Relaxed point defects in Cd5SeS4 (I-4m2)

Each is one defect in a periodic cell, named by the atoms that it adds and removes. Nearby atoms may have rearranged, and its site needn't be the most stable one. Unless it was free, the lattice is the bulk crystal's, which may come from another functional.

One S vacancy (Cd45S35Se9, charge +2), relaxed in r2SCAN+rVV10:
89
Lattice="12.5245 0 0 0 12.5245 0 6.2622 6.2622 14.7292" pbc="T T T"
S 12.521 2.087 1.418
S 4.135 6.274 1.41
S 8.394 6.27 1.405
S 12.524 6.265 1.42
S 4.133 10.43 1.41
S 8.392 10.431 1.408
S 12.523 10.44 1.422
S 4.189 2.089 1.451
S 8.332 2.088 1.45
Cd 6.265 5.767 2.515
Cd 6.262 10.932 2.517
Cd 2.072 2.087 2.849
Cd 6.26 2.085 2.914
Cd 10.446 2.085 2.851
Cd 2.056 6.203 2.873
Cd 10.467 6.202 2.873
Cd 2.055 10.497 2.873
Cd 10.466 10.497 2.875
S 2.083 8.35 4.25
S 2.06 4.155 4.321
S 10.459 4.155 4.321
S 10.442 8.349 4.252
S 2.061 12.546 4.321
S 10.459 12.544 4.323
S 6.263 4.169 4.386
S 6.263 12.529 4.389
Cd 12.526 8.354 5.718
Cd 4.113 4.138 5.76
Cd 8.409 4.137 5.763
Cd 12.521 4.174 5.804
Cd 12.523 12.532 5.803
Cd 4.114 12.568 5.762
Cd 8.409 12.567 5.769
Cd 3.603 8.355 6.184
Cd 8.921 8.352 6.183
Se 4.196 6.194 7.398
Se 8.329 6.194 7.398
Se 12.521 6.293 7.35
Se 12.519 10.414 7.35
Se 4.191 10.514 7.403
Se 8.328 10.508 7.401
Se 4.174 14.615 7.375
Se 8.35 14.615 7.379
Se 12.521 14.614 7.375
Cd 10.458 6.225 8.993
Cd 14.588 6.227 8.99
Cd 6.263 6.278 9.033
Cd 6.26 10.422 9.032
Cd 10.457 10.469 8.997
Cd 14.583 10.47 8.994
Cd 6.261 14.611 8.958
Cd 10.442 14.609 8.965
Cd 14.604 14.61 8.96
S 10.444 8.347 10.384
S 14.605 8.347 10.383
S 6.264 8.35 10.434
S 6.264 12.536 10.401
S 10.44 12.54 10.422
S 14.609 12.542 10.419
S 6.264 16.688 10.4
S 10.441 16.681 10.42
S 14.609 16.682 10.418
Cd 8.376 8.35 11.843
Cd 12.525 8.351 11.844
Cd 16.676 8.352 11.839
Cd 8.345 12.536 11.842
Cd 16.705 12.537 11.84
Cd 8.346 16.69 11.841
Cd 16.705 16.69 11.838
Cd 12.525 12.513 11.852
Cd 12.526 16.717 11.851
S 8.331 6.26 13.262
S 12.523 6.27 13.304
S 16.717 6.261 13.26
S 8.333 10.44 13.262
S 12.524 10.434 13.304
S 16.721 10.441 13.26
S 8.344 14.614 13.285
S 12.527 14.614 13.269
S 16.71 14.614 13.285
Cd 6.261 6.267 14.712
Cd 10.396 6.296 14.681
Cd 14.65 6.295 14.677
Cd 6.265 10.434 14.714
Cd 10.399 10.409 14.681
Cd 14.653 10.404 14.677
Cd 6.265 14.616 14.717
Cd 10.447 14.615 14.664
Cd 14.607 14.614 14.664

One S vacancy (Cd45S35Se9, charge -2), relaxed in r2SCAN+rVV10:
89
Lattice="12.5245 0 0 0 12.5245 0 6.2622 6.2622 14.7292" pbc="T T T"
Cd 0.042 4.179 0.011
Cd 0.004 8.353 0.001
Cd 8.32 8.379 0.048
Cd 4.185 12.499 0.045
Cd 12.494 12.52 0.011
Cd 4.261 4.278 0.131
Cd 4.21 8.34 0.07
Cd 8.27 12.391 0.13
S 4.184 2.101 1.444
S 8.348 2.056 1.427
S 8.403 6.229 1.38
S 12.529 2.087 1.459
S 12.609 6.267 1.454
S 4.181 10.435 1.489
S 12.459 10.437 1.459
S 4.424 6.334 1.628
S 8.09 10.351 1.643
Cd 2.107 2.097 2.911
Cd 6.272 2.068 2.914
Cd 10.42 2.068 2.901
Cd 2.206 6.32 2.892
Cd 10.468 6.288 2.858
Cd 2.057 10.412 2.884
Cd 10.324 10.383 2.875
Cd 6.588 6.545 3.241
Cd 5.981 10.055 3.396
S 2.119 4.204 4.33
S 6.272 4.168 4.307
S 10.437 4.176 4.316
S 10.382 8.333 4.347
S 2.094 12.524 4.339
S 6.255 12.507 4.326
S 10.408 12.493 4.329
S 2.094 8.365 4.37
Cd 7.868 8.035 5.188
Cd 4.527 8.736 5.351
Cd 12.535 4.195 5.749
Cd 12.488 8.353 5.739
Cd 8.333 4.155 5.786
Cd 4.225 4.325 5.792
Cd 8.308 12.386 5.806
Cd 12.511 12.506 5.758
Cd 4.201 12.563 5.811
Se 8.261 10.125 7.145
Se 4.246 6.575 7.156
Se 8.356 6.304 7.29
Se 8.349 14.54 7.347
Se 12.522 14.616 7.349
Se 12.532 6.27 7.367
Se 12.5 10.431 7.377
Se 4.14 10.476 7.41
Se 4.175 14.714 7.358
Cd 14.727 6.349 8.814
Cd 10.296 10.363 8.81
Cd 6.253 6.288 8.854
Cd 10.398 6.271 8.916
Cd 6.299 10.419 8.893
Cd 10.428 14.583 8.946
Cd 14.594 10.458 8.98
Cd 6.265 14.616 8.955
Cd 14.612 14.65 8.95
S 10.413 12.445 10.336
S 14.632 16.79 10.336
S 6.282 8.339 10.413
S 10.426 8.349 10.391
S 14.615 8.346 10.408
S 6.286 12.509 10.395
S 14.604 12.569 10.417
S 6.26 16.74 10.376
S 10.426 16.694 10.375
Cd 12.515 8.337 11.842
Cd 12.488 12.522 11.826
Cd 16.709 12.532 11.849
Cd 8.347 16.706 11.846
Cd 12.538 16.716 11.798
Cd 16.693 16.723 11.832
Cd 16.711 8.315 11.854
Cd 8.364 8.363 11.881
Cd 8.371 12.517 11.855
S 12.517 6.249 13.292
S 16.623 6.242 13.349
S 8.343 6.259 13.317
S 12.524 10.435 13.279
S 16.747 10.424 13.274
S 8.438 10.454 13.348
S 8.385 14.612 13.305
S 12.517 14.627 13.255
S 16.684 14.638 13.293
Cd 14.634 10.408 14.706

One S vacancy (Cd45S35Se9, charge -1, atomic moments summing to 0.5 μB), relaxed in r2SCAN+rVV10:
89
Lattice="12.5245 0 0 0 12.5245 0 6.2622 6.2622 14.7292" pbc="T T T"
Cd 0.029 4.183 0.015
Cd 8.345 4.169 0.016
Cd 4.216 8.35 0.039
Cd 8.321 8.368 0.019
Cd 12.503 12.514 0.015
Cd 4.259 4.267 0.128
Cd 8.271 12.412 0.122
Cd 4.202 12.489 0.07
S 8.341 2.062 1.444
S 8.359 6.264 1.439
S 4.191 2.098 1.458
S 12.53 2.087 1.454
S 12.588 6.277 1.456
S 4.212 10.409 1.523
S 12.472 10.427 1.464
S 4.379 6.347 1.61
S 8.137 10.344 1.618
Cd 2.101 2.098 2.904
Cd 6.271 2.072 2.931
Cd 10.429 2.072 2.895
Cd 2.173 6.317 2.894
Cd 10.462 6.284 2.868
Cd 2.065 10.421 2.884
Cd 10.352 10.385 2.884
Cd 6.483 6.572 3.217
Cd 6.086 10.038 3.323
S 2.115 4.202 4.326
S 6.282 4.209 4.307
S 10.436 4.177 4.317
S 2.092 12.526 4.335
S 6.244 12.466 4.315
S 10.41 12.499 4.325
S 10.345 8.328 4.36
S 2.136 8.373 4.373
Cd 7.857 8.147 5.278
Cd 4.555 8.613 5.391
Cd 12.535 4.187 5.748
Cd 12.495 8.355 5.727
Cd 8.344 4.154 5.791
Cd 4.218 4.289 5.784
Cd 8.31 12.418 5.791
Cd 12.51 12.516 5.756
Cd 4.19 12.56 5.802
Se 4.255 6.516 7.181
Se 8.26 10.181 7.168
Se 8.328 6.325 7.265
Se 12.532 6.274 7.349
Se 8.342 14.549 7.347
Se 12.522 14.616 7.348
Se 4.172 10.438 7.352
Se 12.5 10.43 7.358
Se 4.183 14.693 7.355
Cd 14.709 6.348 8.824
Cd 10.317 10.362 8.824
Cd 6.261 6.292 8.89
Cd 10.395 6.291 8.889
Cd 6.289 10.417 8.912
Cd 14.608 10.431 8.936
Cd 10.428 14.591 8.942
Cd 14.615 14.639 8.943
Cd 6.266 14.615 8.962
S 10.408 12.453 10.328
S 14.636 16.779 10.326
S 6.279 8.345 10.437
S 10.42 8.346 10.395
S 14.621 8.351 10.408
S 6.28 12.506 10.397
S 14.615 12.539 10.384
S 6.261 16.736 10.384
S 10.42 16.712 10.353
Cd 12.516 8.34 11.845
Cd 12.497 12.511 11.798
Cd 16.7 12.524 11.845
Cd 8.356 16.712 11.844
Cd 12.533 16.722 11.778
Cd 16.688 16.725 11.832
Cd 16.701 8.325 11.879
Cd 8.368 8.359 11.904
Cd 8.37 12.512 11.854
S 12.521 14.622 13.228
S 8.362 6.249 13.335
S 12.515 6.243 13.29
S 12.525 10.443 13.282
S 16.717 10.438 13.303
S 8.384 14.612 13.297
S 16.684 14.631 13.286
S 16.63 6.238 13.357
S 8.428 10.46 13.36
Cd 6.268 14.618 14.72

One Se vacancy (Cd45S36Se8, charge +2), relaxed in r2SCAN+rVV10:
89
Lattice="12.5245 0 0 0 12.5245 0 6.2622 6.2622 14.7292" pbc="T T T"
Cd 8.347 0.002 -0.001
Cd 0.002 4.185 -0.001
Cd 0.003 12.51 0.001
S 4.188 2.088 1.433
S 8.336 2.086 1.434
S 12.526 2.086 1.422
S 4.191 6.264 1.422
S 8.334 6.263 1.424
S 12.525 6.265 1.45
S 4.19 10.436 1.424
S 8.334 10.435 1.426
S 12.525 10.433 1.454
Cd 2.087 2.085 2.814
Cd 10.438 2.086 2.811
Cd 2.118 6.294 2.838
Cd 10.407 6.295 2.839
Cd 2.119 10.395 2.841
Cd 10.407 10.398 2.84
Cd 6.261 2.082 2.874
Cd 6.26 6.261 2.874
Cd 6.261 10.435 2.876
S 2.137 4.163 4.289
S 6.264 4.168 4.317
S 10.392 4.163 4.29
S 2.06 8.345 4.347
S 6.26 8.348 4.308
S 10.465 8.347 4.346
S 2.138 12.531 4.288
S 6.262 12.526 4.322
S 10.39 12.533 4.287
Cd 12.527 4.605 5.423
Cd 12.525 12.091 5.419
Cd 8.342 8.35 5.736
Cd 4.18 8.351 5.739
Cd 4.205 4.233 5.771
Cd 8.323 4.233 5.77
Cd 12.524 8.35 5.84
Cd 4.202 12.467 5.774
Cd 8.324 12.467 5.772
Se 4.128 14.613 7.309
Se 8.403 14.613 7.308
Se 12.528 6.212 7.417
Se 4.2 6.286 7.36
Se 8.328 6.286 7.359
Se 4.201 10.413 7.362
Se 8.326 10.412 7.36
Se 12.529 10.488 7.418
Cd 10.38 6.289 8.95
Cd 10.38 10.406 8.949
Cd 6.266 14.61 8.887
Cd 6.264 6.265 8.98
Cd 14.674 6.287 8.953
Cd 6.264 10.427 8.984
Cd 14.675 10.405 8.954
Cd 10.01 14.609 9.304
Cd 15.045 14.608 9.305
S 6.265 8.345 10.413
S 10.445 8.348 10.404
S 14.61 8.346 10.408
S 6.265 12.548 10.377
S 10.45 12.473 10.435
S 14.605 12.473 10.437
S 6.263 16.672 10.376
S 10.449 16.747 10.435
S 14.603 16.745 10.435
Cd 16.705 8.349 11.85
Cd 8.352 8.351 11.847
Cd 12.526 8.349 11.853
Cd 8.316 12.496 11.883
Cd 12.526 12.525 11.912
Cd 16.74 12.495 11.885
Cd 8.314 16.734 11.88
Cd 12.526 16.698 11.913
Cd 16.737 16.732 11.883
S 8.35 6.28 13.299
S 12.525 6.275 13.292
S 16.702 6.278 13.302
S 8.349 10.422 13.299
S 12.525 10.424 13.292
S 16.701 10.421 13.301
S 8.347 14.615 13.269
S 12.525 14.611 13.302
S 16.704 14.613 13.272
Cd 10.441 6.266 14.727
Cd 10.44 10.433 14.726
Cd 14.609 10.432 14.727
Cd 6.265 14.613 14.726
Cd 10.424 14.614 14.722
Cd 14.625 14.612 14.724

One Se vacancy (Cd45S36Se8, charge -2), relaxed in r2SCAN+rVV10:
89
Lattice="12.5245 0 0 0 12.5245 0 6.2622 6.2622 14.7292" pbc="T T T"
Cd 4.188 8.345 0.004
Cd 8.337 8.349 0.004
Cd 8.36 12.516 0.002
S 4.192 2.088 1.431
S 8.35 2.089 1.437
S 12.523 6.253 1.439
S 12.523 10.437 1.434
S 12.529 2.085 1.453
S 4.178 6.259 1.463
S 8.353 6.262 1.464
S 4.183 10.432 1.459
S 8.349 10.435 1.462
Cd 2.112 2.081 2.912
Cd 6.268 2.086 2.903
Cd 10.429 2.086 2.924
Cd 2.074 6.238 2.928
Cd 6.265 6.215 2.928
Cd 10.454 6.239 2.934
Cd 2.077 10.436 2.917
Cd 10.452 10.444 2.927
Cd 6.265 10.481 2.93
S 2.094 4.168 4.345
S 6.263 8.347 4.325
S 2.105 12.509 4.33
S 10.446 12.515 4.344
S 6.267 4.139 4.408
S 10.447 4.172 4.357
S 2.063 8.341 4.353
S 10.462 8.344 4.356
S 6.272 12.559 4.408
Cd 4.138 4.076 5.838
Cd 8.396 4.084 5.839
Cd 4.169 8.345 5.78
Cd 8.356 8.349 5.782
Cd 4.14 12.618 5.836
Cd 8.404 12.62 5.837
Cd 12.549 13.222 5.821
Cd 12.541 3.44 5.85
Cd 12.526 8.341 5.892
Se 12.523 6 7.18
Se 12.527 10.686 7.174
Se 4.165 6.248 7.362
Se 8.359 6.253 7.364
Se 4.167 10.445 7.358
Se 8.361 10.448 7.36
Se 3.91 14.609 7.548
Se 8.606 14.614 7.549
Cd 6.256 14.61 8.831
Cd 10.53 6.224 8.887
Cd 14.518 6.22 8.886
Cd 6.261 6.253 8.944
Cd 6.264 10.437 8.94
Cd 10.533 10.489 8.882
Cd 14.521 10.48 8.882
Cd 11.137 14.634 8.902
Cd 13.87 14.624 8.88
S 10.476 8.358 10.314
S 14.579 8.352 10.314
S 6.263 8.347 10.4
S 6.262 12.545 10.366
S 10.432 12.532 10.377
S 14.611 12.531 10.365
S 6.259 16.671 10.371
S 10.428 16.714 10.394
S 14.609 16.7 10.379
Cd 8.398 8.349 11.793
Cd 12.527 8.358 11.822
Cd 16.656 8.351 11.796
Cd 8.362 12.534 11.797
Cd 12.526 12.517 11.799
Cd 16.681 12.538 11.787
Cd 8.354 16.688 11.809
Cd 12.523 16.725 11.815
Cd 16.681 16.687 11.795
S 8.346 6.27 13.267
S 12.526 6.28 13.294
S 16.697 6.265 13.262
S 8.349 10.433 13.263
S 12.528 10.439 13.288
S 16.7 10.438 13.26
S 8.352 14.607 13.288
S 12.524 14.615 13.27
S 16.691 14.609 13.282
Cd 6.258 6.274 14.72
Cd 6.263 10.422 14.719
Cd 10.43 10.446 14.723
Cd 14.623 10.446 14.727
Cd 18.782 14.606 14.726
Cd 10.427 18.776 14.727

One Se vacancy (Cd45S36Se8, charge -1, atomic moments summing to 0.5 μB), relaxed in r2SCAN+rVV10:
89
Lattice="12.5245 0 0 0 12.5245 0 6.2622 6.2622 14.7292" pbc="T T T"
Cd 4.171 8.344 0.043
Cd 8.358 8.346 0.047
Cd 8.364 12.509 -0.001
S 4.174 2.086 1.431
S 8.357 2.087 1.435
S 12.525 2.088 1.401
S 12.525 6.247 1.438
S 12.525 10.448 1.435
S 4.156 6.244 1.49
S 8.377 6.245 1.493
S 4.159 10.446 1.485
S 8.375 10.449 1.49
Cd 2.084 2.083 2.887
Cd 6.263 2.085 2.886
Cd 10.446 2.087 2.893
Cd 6.266 6.226 2.92
Cd 2.054 10.466 2.946
Cd 6.265 10.468 2.919
Cd 2.052 6.213 2.954
Cd 10.482 6.214 2.961
Cd 10.479 10.475 2.955
S 6.262 8.348 4.329
S 2.035 4.126 4.393
S 6.267 4.14 4.388
S 10.502 4.127 4.403
S 2.067 8.343 4.351
S 10.46 8.346 4.353
S 2.047 12.555 4.38
S 6.268 12.554 4.387
S 10.494 12.564 4.391
Cd 4.144 4.1 5.813
Cd 8.389 4.102 5.815
Cd 4.171 8.347 5.783
Cd 8.354 8.348 5.783
Cd 4.146 12.597 5.813
Cd 8.389 12.598 5.815
Cd 12.526 8.344 5.859
Cd 12.541 13.13 5.947
Cd 12.538 3.537 5.978
Se 12.524 6.035 7.218
Se 12.526 10.655 7.215
Se 4.164 6.247 7.362
Se 8.365 6.249 7.363
Se 4.164 10.449 7.36
Se 8.363 10.45 7.36
Se 3.949 14.611 7.507
Se 8.569 14.613 7.509
Cd 13.974 14.622 8.746
Cd 11.043 14.626 8.778
Cd 10.51 6.229 8.912
Cd 14.54 6.226 8.908
Cd 6.264 6.257 8.941
Cd 6.263 10.435 8.94
Cd 10.509 10.477 8.908
Cd 14.541 10.474 8.907
Cd 6.258 14.611 8.866
S 10.472 8.354 10.335
S 14.583 8.351 10.333
S 10.478 12.58 10.335
S 14.568 12.587 10.32
S 14.569 16.643 10.331
S 10.472 16.656 10.347
S 6.265 8.347 10.396
S 6.262 12.542 10.37
S 6.26 16.677 10.373
Cd 8.387 8.349 11.804
Cd 12.529 8.354 11.836
Cd 16.668 8.353 11.804
Cd 12.528 12.536 11.832
Cd 8.388 12.562 11.771
Cd 16.656 12.568 11.762
Cd 8.382 16.664 11.779
Cd 12.526 16.697 11.838
Cd 16.657 16.661 11.769
S 8.359 6.244 13.238
S 16.684 6.241 13.232
S 8.362 10.458 13.234
S 16.685 10.464 13.23
S 12.526 6.264 13.291
S 12.527 10.446 13.289
S 8.362 14.609 13.289
S 12.527 14.614 13.325
S 16.687 14.611 13.286
Cd 6.258 6.258 14.68
Cd 6.261 10.441 14.678
Cd 10.424 10.448 14.723
Cd 14.627 10.449 14.727
Cd 6.262 14.61 14.727
Cd 10.423 18.77 14.726

One Cd vacancy (Cd44S36Se9, charge -1, atomic moments summing to 0.7 μB), relaxed in r2SCAN+rVV10:
89
Lattice="12.5245 0 0 0 12.5245 0 6.2622 6.2622 14.7292" pbc="T T T"
Cd 4.165 4.169 0.015
Cd 8.358 4.167 0.015
Cd 12.526 4.155 0.014
Cd 4.164 8.355 0.014
Cd 8.356 8.353 0.014
Cd 12.524 8.369 0.017
Cd 4.168 12.525 0.014
Cd 8.357 12.524 0.018
Cd 12.525 12.524 0.009
S 12.526 6.26 1.436
S 4.154 2.086 1.459
S 8.374 2.086 1.461
S 12.526 2.081 1.453
S 4.164 6.262 1.456
S 8.359 6.26 1.456
S 4.156 10.438 1.454
S 8.366 10.435 1.454
S 12.524 10.442 1.451
Cd 6.263 2.064 2.884
Cd 2.07 6.259 2.917
Cd 6.261 6.261 2.896
Cd 10.455 6.254 2.913
Cd 6.261 10.459 2.884
Cd 2.072 1.964 2.968
Cd 10.459 1.962 2.969
Cd 2.074 10.56 2.959
Cd 10.449 10.555 2.959
S 2.081 4.149 4.328
S 10.449 4.148 4.328
S 6.264 4.166 4.331
S 2.083 8.372 4.319
S 6.262 8.358 4.33
S 10.441 8.367 4.317
S 6.261 12.525 4.356
S 1.918 12.517 4.475
S 10.601 12.513 4.474
Cd 4.08 12.535 5.692
Cd 8.442 12.531 5.697
Cd 12.529 4.029 5.806
Cd 4.168 4.146 5.781
Cd 8.362 4.143 5.779
Cd 4.164 8.381 5.778
Cd 8.36 8.378 5.777
Cd 12.523 8.488 5.779
Se 12.534 10.695 7.235
Se 12.518 14.318 7.214
Se 12.525 6.268 7.297
Se 4.173 6.265 7.355
Se 8.356 6.262 7.354
Se 4.178 10.466 7.366
Se 8.355 10.462 7.368
Se 4.165 14.591 7.377
Se 8.359 14.59 7.377
Cd 6.265 6.259 8.945
Cd 10.456 6.263 8.938
Cd 14.595 6.264 8.937
Cd 6.266 10.439 8.944
Cd 10.51 10.472 8.882
Cd 14.556 10.478 8.889
Cd 6.262 14.606 8.938
Cd 10.534 14.597 8.88
Cd 14.509 14.597 8.871
S 6.263 8.347 10.4
S 10.459 8.378 10.361
S 14.595 8.378 10.361
S 6.264 12.523 10.405
S 10.439 12.532 10.398
S 14.613 12.537 10.4
S 6.263 16.698 10.399
S 10.455 16.684 10.369
S 14.595 16.683 10.366
Cd 8.369 8.358 11.823
Cd 12.527 8.356 11.845
Cd 16.685 8.356 11.827
Cd 8.357 12.527 11.834
Cd 12.525 12.524 11.837
Cd 16.696 12.529 11.837
Cd 8.365 16.694 11.827
Cd 12.527 16.696 11.846
Cd 16.685 16.692 11.825
S 8.356 6.265 13.267
S 12.526 6.266 13.286
S 16.695 6.262 13.269
S 8.35 10.437 13.281
S 12.524 10.44 13.299
S 16.701 10.437 13.283
S 8.347 14.613 13.283
S 12.522 14.61 13.298
S 16.7 14.614 13.286

One interstitial S atom (Cd45S37Se9, charge -2), relaxed in r2SCAN+rVV10:
91
Lattice="12.5245 0 0 0 12.5245 0 6.2622 6.2622 14.7292" pbc="T T T"
Cd 8.35 4.17 0.008
Cd 4.168 8.37 0.032
Cd 12.527 8.368 0.032
Cd 4.169 12.506 0.036
Cd 12.528 12.507 0.035
S 8.354 10.427 1.107
S 4.126 2.126 1.376
S 8.347 2.087 1.418
S 12.57 2.127 1.375
S 4.123 6.225 1.373
S 12.568 6.223 1.372
S 8.345 6.255 1.415
S 4.203 10.437 1.483
S 12.497 10.437 1.482
Cd 6.216 2.142 2.828
Cd 10.478 2.145 2.826
Cd 6.214 6.203 2.824
Cd 10.477 6.203 2.822
Cd 2.085 2.078 2.887
Cd 2.083 6.268 2.886
Cd 2.087 10.436 2.895
Cd 6.332 10.432 2.917
Cd 10.373 10.433 2.919
S 2.086 4.174 4.333
S 6.263 4.174 4.329
S 10.435 4.175 4.328
S 6.048 8.14 4.32
S 10.643 8.137 4.319
S 2.084 8.346 4.325
S 8.352 10.439 4.335
S 2.089 12.525 4.325
S 6.052 12.73 4.322
S 10.653 12.734 4.321
Cd 8.341 8.4 5.711
Cd 8.356 12.48 5.71
Cd 4.189 4.177 5.772
Cd 8.35 4.18 5.771
Cd 12.509 4.177 5.772
Cd 4.115 8.308 5.828
Cd 12.575 8.303 5.825
Cd 4.121 12.57 5.829
Cd 12.584 12.573 5.831
Se 8.348 6.298 7.323
Se 8.349 14.584 7.321
Se 4.136 6.221 7.429
Se 12.561 6.219 7.431
Se 4.188 10.437 7.385
Se 12.505 10.435 7.38
Se 4.136 14.657 7.429
Se 12.563 14.658 7.432
Se 8.339 10.443 7.632
Cd 6.282 6.255 8.925
Cd 10.413 6.253 8.925
Cd 14.606 10.431 8.919
Cd 6.283 14.615 8.924
Cd 10.413 14.615 8.925
Cd 14.612 6.223 9.041
Cd 10.45 10.433 9.042
Cd 14.614 14.645 9.043
Cd 6.238 10.435 9.055
S 6.242 8.297 10.426
S 10.461 8.298 10.421
S 14.613 8.362 10.406
S 14.612 12.504 10.404
S 6.242 12.573 10.425
S 10.46 12.569 10.42
S 6.276 16.698 10.389
S 10.423 16.697 10.391
S 14.614 16.698 10.517
Cd 8.353 8.299 11.813
Cd 12.532 8.359 11.841
Cd 16.694 8.357 11.842
Cd 12.531 12.516 11.839
Cd 16.694 12.517 11.839
Cd 8.353 12.572 11.814
Cd 8.349 16.7 11.845
Cd 12.48 16.703 11.885
Cd 16.746 16.701 11.886
S 8.35 10.435 13.171
S 8.349 6.244 13.303
S 12.472 6.292 13.266
S 16.749 6.29 13.266
S 12.533 10.438 13.276
S 16.69 10.437 13.274
S 8.347 14.629 13.301
S 12.469 14.584 13.26
S 16.749 14.584 13.261
Cd 14.61 6.302 14.638
Cd 6.3 10.436 14.641
Cd 10.4 10.436 14.644
Cd 14.608 14.559 14.627

One interstitial S atom (Cd45S37Se9, charge -1, atomic moments summing to 0.7 μB), relaxed in r2SCAN+rVV10:
91
Lattice="12.5245 0 0 0 12.5245 0 6.2622 6.2622 14.7292" pbc="T T T"
Cd 8.351 0.012 0.002
Cd 8.35 8.343 0.005
Cd 4.169 8.366 0.018
Cd 12.527 8.365 0.018
Cd 4.169 12.51 0.02
Cd 12.531 12.51 0.019
S 4.122 2.125 1.364
S 8.347 2.106 1.43
S 12.574 2.126 1.363
S 4.12 6.225 1.361
S 8.347 6.244 1.427
S 12.575 6.223 1.36
S 8.341 10.441 1.365
S 4.186 10.438 1.47
S 12.505 10.438 1.468
Cd 6.202 2.165 2.804
Cd 10.493 2.168 2.802
Cd 6.201 6.18 2.799
Cd 10.493 6.178 2.798
Cd 2.085 2.089 2.876
Cd 2.084 6.258 2.875
Cd 2.083 10.435 2.89
Cd 6.21 10.439 3.027
Cd 10.479 10.442 3.019
S 2.087 4.174 4.328
S 6.254 4.174 4.332
S 10.443 4.175 4.332
S 6.052 8.128 4.312
S 10.637 8.13 4.307
S 2.083 8.339 4.31
S 2.084 12.532 4.309
S 6.058 12.744 4.322
S 10.638 12.745 4.316
S 8.348 10.436 4.427
Cd 8.345 8.231 5.648
Cd 8.351 12.627 5.666
Cd 4.177 4.178 5.773
Cd 8.349 4.171 5.752
Cd 12.521 4.177 5.773
Cd 4.1 8.295 5.828
Cd 12.587 8.29 5.823
Cd 4.099 12.588 5.828
Cd 12.592 12.586 5.827
Se 4.137 6.22 7.426
Se 8.351 6.25 7.357
Se 12.561 6.219 7.426
Se 4.163 10.44 7.356
Se 12.533 10.436 7.351
Se 8.351 14.617 7.359
Se 4.136 14.66 7.428
Se 12.562 14.658 7.426
Se 8.353 10.423 7.451
Cd 6.265 6.254 8.941
Cd 10.434 6.251 8.943
Cd 14.607 10.432 8.945
Cd 6.265 14.615 8.941
Cd 10.437 14.614 8.942
Cd 14.611 6.225 9.041
Cd 6.244 10.437 8.955
Cd 10.46 10.436 8.959
Cd 14.611 14.64 9.045
S 6.25 8.333 10.391
S 10.454 8.332 10.391
S 14.613 8.356 10.413
S 6.249 12.538 10.393
S 10.452 12.537 10.393
S 14.61 12.51 10.414
S 6.269 16.697 10.401
S 10.434 16.695 10.404
S 14.615 16.696 10.509
Cd 8.352 8.306 11.801
Cd 12.523 8.342 11.844
Cd 16.705 8.34 11.842
Cd 12.522 12.532 11.847
Cd 16.702 12.53 11.844
Cd 8.35 12.571 11.803
Cd 8.35 16.7 11.844
Cd 12.492 16.7 11.89
Cd 16.739 16.698 11.889
S 8.35 10.437 13.161
S 8.349 6.252 13.288
S 12.511 6.276 13.297
S 16.714 6.274 13.297
S 12.529 10.436 13.263
S 16.694 10.435 13.262
S 8.348 14.624 13.289
S 12.51 14.599 13.298
S 16.711 14.597 13.297
Cd 6.301 10.436 14.626
Cd 10.398 10.436 14.629
Cd 14.612 10.437 14.71

One interstitial Se atom (Cd45S36Se10, charge -2), loosely relaxed in r2SCAN+rVV10:
91
Lattice="12.5245 0 0 0 12.5245 0 6.2622 6.2622 14.7292" pbc="T T T"
Cd 4.152 4.156 0.035
Cd 8.317 4.163 0.017
Cd 0.013 12.513 0.028
Cd 4.143 8.357 0.087
Cd 8.386 12.424 0.086
Cd 4.186 12.522 0.062
Cd 7.938 8.446 0.404
S 12.52 6.288 1.349
S 4.18 2.092 1.508
S 8.341 2.088 1.466
S 12.534 2.116 1.463
S 4.146 6.236 1.488
S 8.238 6.194 1.534
S 4.144 10.45 1.509
S 12.809 10.512 1.5
S 7.913 10.658 1.835
Cd 10.428 10.38 2.477
Cd 10.443 6.232 2.799
Cd 2.073 2.109 2.926
Cd 6.282 2.082 2.934
Cd 10.439 2.066 2.902
Cd 2.013 6.267 2.862
Cd 6.178 6.196 2.995
Cd 2.157 10.563 3.064
Cd 5.936 10.567 3.269
S 10.496 8.381 4.127
S 10.415 12.444 4.229
S 10.421 4.173 4.334
S 2.044 8.344 4.319
S 6.24 4.134 4.439
S 2.078 4.207 4.369
S 6.171 8.306 4.401
S 2.116 12.641 4.492
S 6.174 12.688 4.58
Cd 8.432 8.332 5.537
Cd 12.452 8.356 5.721
Cd 12.424 12.557 5.741
Cd 12.496 4.172 5.803
Cd 4.061 8.287 5.804
Cd 8.417 12.614 5.795
Cd 4.139 4.13 5.864
Cd 8.366 4.081 5.86
Cd 4.122 12.666 6.043
Se 8.469 6.32 7.231
Se 8.518 10.369 7.163
Se 4.134 10.395 7.347
Se 12.503 10.441 7.313
Se 4.155 6.252 7.41
Se 12.545 6.291 7.361
Se 12.519 14.61 7.403
Se 8.203 14.594 7.517
Se 4.225 14.711 7.618
Cd 6.402 10.145 8.634
Cd 6.385 6.387 8.792
Cd 14.56 10.399 8.923
Cd 10.384 14.621 8.946
Cd 10.451 6.246 8.96
Cd 14.603 6.222 9.011
Cd 10.441 10.448 8.957
Cd 14.587 14.621 9.076
Cd 6.181 14.607 9.458
S 6.497 12.094 10.112
S 6.367 4.51 10.357
S 6.279 8.344 10.385
S 14.585 8.348 10.404
S 10.443 8.351 10.39
S 14.57 12.45 10.396
S 10.472 12.524 10.399
S 10.47 16.704 10.418
S 14.61 16.717 10.506
Cd 16.835 12.238 11.562
Cd 8.347 8.349 11.839
Cd 16.709 8.408 11.807
Cd 8.313 12.518 11.79
Cd 12.513 8.321 11.868
Cd 12.524 12.508 11.885
S 5.252 14.445 11.9
Cd 8.345 16.739 11.852
Cd 12.518 16.706 11.921
Cd 16.734 16.729 11.981
S 8.467 14.606 13.249
S 8.394 6.304 13.32
S 12.54 6.274 13.348
S 16.703 6.432 13.319
S 8.369 10.437 13.286
S 12.494 10.412 13.31
S 16.672 10.452 13.312
S 12.46 14.591 13.326
Cd 6.232 14.607 14.488
Se 16.438 15.727 14.583
Cd 6.272 10.429 14.707
